Relaxed point defects in CsTeNbO6 (P4122)

Each is one defect in a periodic cell, named by the atoms that it adds and removes. Nearby atoms may have rearranged, and its site needn't be the most stable one. Unless it was free, the lattice is the bulk crystal's, which may come from another functional.

One O vacancy (Cs8Nb8O47Te8), relaxed in HSE06:
71
Lattice="-7.2917 -7.2917 0 0 -14.5834 0 0 7.2917 10.3049" pbc="T T T"
Te -0.079 -12.756 0.002
Nb -3.827 -12.758 0.069
O -5.541 -5.539 0.549
O -5.533 -12.808 0.751
O -2.926 -14.139 1.133
O -2.996 -11.437 1.143
O -0.412 -4.132 1.223
Cs -5.423 -16.428 1.267
Cs -5.416 -9.116 1.29
O -3.129 -6.866 1.293
O -0.385 -6.902 1.251
O -3.161 -4.134 1.281
O -0.268 -11.364 1.39
O -0.211 0.368 1.502
O -1.725 -9.059 1.913
O -1.727 -1.787 1.919
Nb -1.726 -10.933 2.561
Te -1.794 -7.288 2.572
Nb -1.807 -3.637 2.563
Te -1.722 0.003 2.57
O -1.804 -12.792 3.223
O -1.695 -5.507 3.214
O -3.162 -15.014 3.737
O -3.178 -10.433 3.8
O -3.127 -7.668 3.836
O -0.348 -7.688 3.832
Cs -5.446 -5.484 3.81
O -3.161 -3.189 3.846
O -0.401 -10.463 3.932
O -0.399 -3.133 3.885
Cs -5.46 -12.718 3.982
O -0.418 -0.349 3.979
O -5.493 -16.367 4.479
O -5.506 -9.016 4.497
Te -7.271 -16.38 5.148
Nb -3.632 -9.151 5.132
Nb -3.625 -1.809 5.105
Te -7.277 -9.094 5.171
O -1.751 -9.044 5.799
O -1.783 -1.759 5.798
Cs -1.839 -5.484 6.337
O -6.855 -14.962 6.384
O -6.864 -10.451 6.409
O -4.09 -10.446 6.412
O -4.091 -7.675 6.446
O -4.086 -3.196 6.401
O -6.839 -3.138 6.433
O -4.126 -0.418 6.426
Cs -1.819 1.842 6.402
O -6.895 -7.699 6.492
O -5.483 -12.794 7.065
O -5.512 -5.524 7.067
Te -5.423 -7.299 7.714
Nb -5.41 -3.646 7.68
Te -5.455 -0.011 7.717
Nb -5.477 -10.955 7.752
O -5.457 -9.054 8.384
O -5.427 -1.818 8.358
O -6.875 -14.237 8.911
O -4.083 -11.402 9.004
O -6.833 -11.313 9.046
Cs -1.819 -9.213 8.991
O -4.068 -6.869 9.006
O -3.997 -4.203 8.975
Cs -1.825 -1.757 8.999
O -4.089 0.404 8.961
O -6.821 -6.907 9.059
O -6.788 -4.157 9.063
O -1.787 1.763 9.571
Nb -3.691 1.819 10.297
Te -0.058 1.807 10.269
